Relaxed structures from a DFT study of F2 adsorbed on amorphous SiO2 with 4.1 OH per nm²

They can include metastable forms and reference structures, such as a clean host or a free molecule. Learned potentials proposed many of the starting structures, and made any amorphous part.

A slab (F2H12O60Si29), relaxed in r2SCAN+rVV10 with the first 34 atoms held:
103
Lattice="12.0481 0 0 -0.1842 12.0409 0 0 0 28" pbc="T T F"
H 6.495 8.504 5
H 1.397 2.37 5.221
H 5.891 4.253 5.189
H 11.44 11.547 5.236
O 0.269 11.591 5.618
O 0.771 2.226 5.933
O 8.161 3.645 6.092
H 10.633 4.226 6.212
Si 6.606 3.958 6.436
Si 6.571 8.685 6.449
Si 0.771 0.764 6.654
O 7.192 10.182 6.744
H 2.94 4.14 6.884
Si 9.444 3.98 7.027
O 5.941 2.668 7.147
O 7.549 7.546 7.092
O 5.076 8.57 7.086
O 2.237 0.405 7.21
O 6.488 5.182 7.481
O 9.145 0.083 7.704
O 11.695 0.874 7.784
O 9.067 5.368 7.81
O 3.884 10.753 7.875
O 9.703 2.679 7.951
Si 7.654 6.183 7.968
Si 7.948 10.878 8
Si 3.326 0.06 8.346
Si 10.2 1.178 8.301
Si 4.285 9.267 8.312
O 8.806 9.659 8.647
O 2.967 8.441 8.835
O 6.863 11.426 9.101
O 5.329 9.28 9.562
O 2.308 11.819 9.685
Si 3.013 4.295 8.332
O 3.004 5.891 8.467
O 4.472 1.165 8.661
Si 5.365 2.517 8.668
O 4.385 3.749 8.987
O 1.809 3.59 9.161
O 7.316 6.417 9.534
Si 2.848 7.022 9.579
O 6.53 2.63 9.81
O 10.353 1.089 9.901
Si 9.202 9.468 10.212
O 1.409 6.788 10.295
O 10.696 9.972 10.484
O 11.735 3.267 10.562
O 4.133 7.033 10.581
Si 1.302 3.306 10.676
O 8.999 7.955 10.71
Si 7.114 11.489 10.705
O 9.055 3.179 10.773
Si 10.46 2.349 10.922
Si 4.961 8.405 10.913
O 7.967 0.865 11.033
Si 7.621 2.438 10.997
Si 7.651 7.084 10.961
Si 2.013 0.278 11.143
O 8.19 10.364 11.1
O 1.954 1.911 11.223
O 0.339 11.772 11.362
O 6.409 8.005 11.487
O 1.695 4.567 11.653
O 5.877 11.334 11.738
Si 1.183 6.116 11.761
Si 11.445 10.55 11.794
O 3.977 9.264 11.857
O 7.925 6.049 12.166
O 0.259 9.295 12.339
O 2.769 11.623 12.269
O 10.721 1.804 12.41
O 11.721 6.133 12.371
O 7.16 2.761 12.522
O 1.975 7.159 12.736
O 10.379 11.187 12.854
Si 3.375 10.282 12.963
Si 1.186 8.45 13.373
Si 5.958 11.29 13.389
Si 10.342 0.647 13.478
H 8.034 10.456 13.584
Si 8.226 6.484 13.718
O 9.696 7.194 13.73
O 8.777 0.907 13.811
Si 7.439 1.827 13.84
Si 11.19 6.621 13.849
O 2.293 9.497 13.888
O 7.133 10.275 13.879
O 4.575 10.698 13.943
O 6.251 0.748 13.963
H 7.038 8.375 14.132
O 7.105 7.433 14.349
O 0.151 7.768 14.426
O 8.318 5.133 14.627
O 11.284 0.701 14.775
O 11.06 5.362 14.874
H 7.583 3.758 14.968
H 9.21 4.968 14.98
O 7.42 2.793 15.152
H 11.814 4.898 15.242
H 11.165 1.4 15.428
F 9.329 2.805 15.946
F 10.735 2.86 16.516

A slab (F2H12O60Si29), relaxed in r2SCAN+rVV10 with the first 34 atoms held:
103
Lattice="12.0481 0 0 -0.1842 12.0409 0 0 0 28" pbc="T T F"
H 6.495 8.504 5
H 1.397 2.37 5.221
H 5.891 4.253 5.189
H 11.44 11.547 5.236
O 0.269 11.591 5.618
O 0.771 2.226 5.933
O 8.161 3.645 6.092
H 10.633 4.226 6.212
Si 6.606 3.958 6.436
Si 6.571 8.685 6.449
Si 0.771 0.764 6.654
O 7.192 10.182 6.744
H 2.94 4.14 6.884
Si 9.444 3.98 7.027
O 5.941 2.668 7.147
O 7.549 7.546 7.092
O 5.076 8.57 7.086
O 2.237 0.405 7.21
O 6.488 5.182 7.481
O 9.145 0.083 7.704
O 11.695 0.874 7.784
O 9.067 5.368 7.81
O 3.884 10.753 7.875
O 9.703 2.679 7.951
Si 7.654 6.183 7.968
Si 7.948 10.878 8
Si 3.326 0.06 8.346
Si 10.2 1.178 8.301
Si 4.285 9.267 8.312
O 8.806 9.659 8.647
O 2.967 8.441 8.835
O 6.863 11.426 9.101
O 5.329 9.28 9.562
O 2.308 11.819 9.685
Si 3.011 4.292 8.331
O 3.003 5.888 8.463
O 4.472 1.164 8.66
Si 5.366 2.515 8.669
O 4.383 3.747 8.988
O 1.805 3.585 9.156
O 7.321 6.42 9.535
Si 2.85 7.02 9.573
O 6.531 2.623 9.808
O 10.35 1.091 9.902
Si 9.2 9.47 10.213
O 1.408 6.794 10.285
O 10.69 9.987 10.488
O 11.732 3.267 10.567
O 4.137 7.027 10.574
Si 1.302 3.307 10.674
O 9.001 7.959 10.715
Si 7.108 11.488 10.705
O 9.046 3.175 10.784
Si 10.453 2.354 10.92
Si 4.96 8.401 10.911
O 7.963 0.86 11.041
Si 7.608 2.434 11.011
Si 7.654 7.082 10.965
Si 2.016 0.281 11.143
O 8.188 10.364 11.103
O 1.955 1.914 11.224
O 0.339 11.782 11.369
O 6.408 8 11.49
O 1.695 4.574 11.64
Si 1.18 6.121 11.748
O 5.867 11.315 11.726
O 3.964 9.254 11.848
Si 11.441 10.562 11.796
O 7.936 6.046 12.167
O 11.715 6.143 12.35
O 0.247 9.305 12.343
O 2.769 11.62 12.269
O 10.718 1.802 12.409
O 7.127 2.76 12.521
O 1.969 7.164 12.727
O 10.376 11.204 12.864
Si 3.371 10.273 12.958
Si 1.177 8.451 13.367
Si 5.952 11.273 13.379
Si 10.278 0.662 13.458
H 8.009 10.385 13.474
Si 8.236 6.454 13.726
O 9.698 7.188 13.747
O 8.738 0.935 13.821
Si 11.192 6.613 13.837
O 6.22 0.728 13.947
Si 7.372 1.853 13.873
O 2.284 9.497 13.885
O 7.135 10.261 13.862
O 4.575 10.67 13.939
H 7.018 8.323 14.145
O 7.104 7.384 14.37
O 0.144 7.769 14.418
F 1.454 3.649 14.637
O 8.362 5.1 14.621
F 0.573 2.496 14.658
O 11.197 0.774 14.807
O 11.117 5.333 14.843
H 11.895 4.775 14.944
H 9.271 4.937 14.925
H 7.548 3.701 15.064
O 7.327 2.755 15.185
H 10.792 1.16 15.588

A slab (F2H12O60Si29), relaxed in r2SCAN+rVV10 with the first 34 atoms held:
103
Lattice="12.0481 0 0 -0.1842 12.0409 0 0 0 28" pbc="T T F"
H 6.495 8.504 5
H 1.397 2.37 5.221
H 5.891 4.253 5.189
H 11.44 11.547 5.236
O 0.269 11.591 5.618
O 0.771 2.226 5.933
O 8.161 3.645 6.092
H 10.633 4.226 6.212
Si 6.606 3.958 6.436
Si 6.571 8.685 6.449
Si 0.771 0.764 6.654
O 7.192 10.182 6.744
H 2.94 4.14 6.884
Si 9.444 3.98 7.027
O 5.941 2.668 7.147
O 7.549 7.546 7.092
O 5.076 8.57 7.086
O 2.237 0.405 7.21
O 6.488 5.182 7.481
O 9.145 0.083 7.704
O 11.695 0.874 7.784
O 9.067 5.368 7.81
O 3.884 10.753 7.875
O 9.703 2.679 7.951
Si 7.654 6.183 7.968
Si 7.948 10.878 8
Si 3.326 0.06 8.346
Si 10.2 1.178 8.301
Si 4.285 9.267 8.312
O 8.806 9.659 8.647
O 2.967 8.441 8.835
O 6.863 11.426 9.101
O 5.329 9.28 9.562
O 2.308 11.819 9.685
Si 3.02 4.296 8.331
O 3.024 5.892 8.458
O 4.472 1.163 8.66
Si 5.373 2.509 8.669
O 4.392 3.745 8.987
O 1.816 3.599 9.164
O 7.319 6.418 9.535
Si 2.855 7.02 9.571
O 6.534 2.615 9.809
O 10.352 1.093 9.902
Si 9.195 9.47 10.215
O 1.411 6.777 10.274
O 11.732 3.273 10.546
O 10.681 9.993 10.5
O 4.133 7.035 10.577
Si 1.299 3.308 10.675
O 8.999 7.957 10.713
Si 7.107 11.489 10.705
O 9.044 3.179 10.774
Si 10.453 2.362 10.913
Si 4.961 8.404 10.913
O 7.968 0.859 11.037
Si 7.612 2.432 11.014
Si 7.654 7.079 10.965
Si 2.011 0.279 11.143
O 8.178 10.359 11.104
O 1.95 1.913 11.22
O 0.334 11.781 11.37
F 4.816 4.395 11.486
O 6.407 7.996 11.491
O 1.681 4.567 11.659
Si 1.177 6.12 11.742
O 5.863 11.321 11.725
Si 11.428 10.571 11.81
O 3.966 9.257 11.85
O 7.941 6.044 12.165
O 11.709 6.147 12.34
O 2.762 11.619 12.27
O 10.726 1.828 12.404
O 0.232 9.31 12.359
O 7.144 2.753 12.528
O 1.963 7.168 12.716
F 4.88 4.956 12.772
O 10.372 11.216 12.884
Si 3.369 10.274 12.959
Si 1.173 8.45 13.367
Si 5.952 11.274 13.378
Si 10.309 0.696 13.472
H 8.008 10.395 13.477
Si 8.23 6.448 13.726
O 8.752 0.926 13.815
Si 11.19 6.605 13.831
O 9.696 7.179 13.759
Si 7.391 1.844 13.88
O 2.281 9.495 13.885
O 7.131 10.253 13.853
O 4.572 10.674 13.939
O 6.232 0.723 13.95
H 7.01 8.318 14.129
O 7.097 7.382 14.364
O 0.146 7.755 14.419
O 8.345 5.097 14.625
O 11.269 0.952 14.75
O 11.11 5.312 14.825
H 11.845 4.7 14.904
H 9.252 4.915 14.92
H 7.539 3.69 15.075
O 7.319 2.745 15.191
H 11.178 0.396 15.524

A slab (F2H12O60Si29), relaxed in r2SCAN+rVV10 with the first 34 atoms held:
103
Lattice="12.0481 0 0 -0.1842 12.0409 0 0 0 28" pbc="T T F"
H 6.495 8.504 5
H 1.397 2.37 5.221
H 5.891 4.253 5.189
H 11.44 11.547 5.236
O 0.269 11.591 5.618
O 0.771 2.226 5.933
O 8.161 3.645 6.092
H 10.633 4.226 6.212
Si 6.606 3.958 6.436
Si 6.571 8.685 6.449
Si 0.771 0.764 6.654
O 7.192 10.182 6.744
H 2.94 4.14 6.884
Si 9.444 3.98 7.027
O 5.941 2.668 7.147
O 7.549 7.546 7.092
O 5.076 8.57 7.086
O 2.237 0.405 7.21
O 6.488 5.182 7.481
O 9.145 0.083 7.704
O 11.695 0.874 7.784
O 9.067 5.368 7.81
O 3.884 10.753 7.875
O 9.703 2.679 7.951
Si 7.654 6.183 7.968
Si 7.948 10.878 8
Si 3.326 0.06 8.346
Si 10.2 1.178 8.301
Si 4.285 9.267 8.312
O 8.806 9.659 8.647
O 2.967 8.441 8.835
O 6.863 11.426 9.101
O 5.329 9.28 9.562
O 2.308 11.819 9.685
Si 3.019 4.298 8.33
O 3.034 5.895 8.446
O 4.472 1.163 8.659
Si 5.369 2.512 8.67
O 4.382 3.74 8.991
O 1.803 3.623 9.17
O 7.321 6.421 9.534
Si 2.862 7.016 9.564
O 6.533 2.622 9.808
O 10.361 1.102 9.901
Si 9.2 9.47 10.213
O 1.413 6.763 10.258
O 10.689 9.995 10.486
O 11.736 3.281 10.582
O 4.138 7.026 10.576
Si 1.302 3.309 10.678
O 9.004 7.957 10.712
Si 7.11 11.487 10.706
O 9.045 3.179 10.783
Si 10.453 2.361 10.924
Si 4.964 8.401 10.912
O 7.971 0.859 11.03
Si 7.61 2.432 11.012
Si 7.658 7.08 10.966
Si 2.017 0.28 11.144
O 8.187 10.362 11.102
O 1.967 1.918 11.213
O 0.336 11.79 11.374
O 6.41 7.996 11.489
O 1.713 4.574 11.671
Si 1.171 6.133 11.732
O 5.871 11.316 11.728
O 3.963 9.255 11.843
Si 11.437 10.567 11.798
O 7.941 6.038 12.159
O 11.712 6.146 12.332
O 0.248 9.31 12.336
O 2.77 11.621 12.267
O 10.714 1.803 12.409
O 7.124 2.75 12.52
O 1.968 7.17 12.705
O 10.369 11.2 12.869
Si 3.373 10.273 12.957
Si 1.176 8.455 13.362
Si 5.956 11.268 13.383
Si 10.268 0.663 13.45
H 8.02 10.396 13.525
H 2.068 4.144 13.57
Si 8.247 6.434 13.723
O 9.702 7.18 13.738
O 8.732 0.929 13.813
Si 11.195 6.604 13.834
O 6.218 0.722 13.947
Si 7.369 1.849 13.881
F 0.759 2.91 13.926
O 2.284 9.495 13.879
O 7.13 10.248 13.864
O 4.577 10.662 13.936
H 7.026 8.296 14.161
O 1.662 3.905 14.428
O 7.108 7.353 14.368
O 0.149 7.763 14.406
O 8.387 5.072 14.6
F 11.144 0.808 14.745
O 11.133 5.323 14.828
H 11.929 4.789 14.943
H 9.294 4.907 14.911
H 7.555 3.691 15.078
O 7.292 2.755 15.184
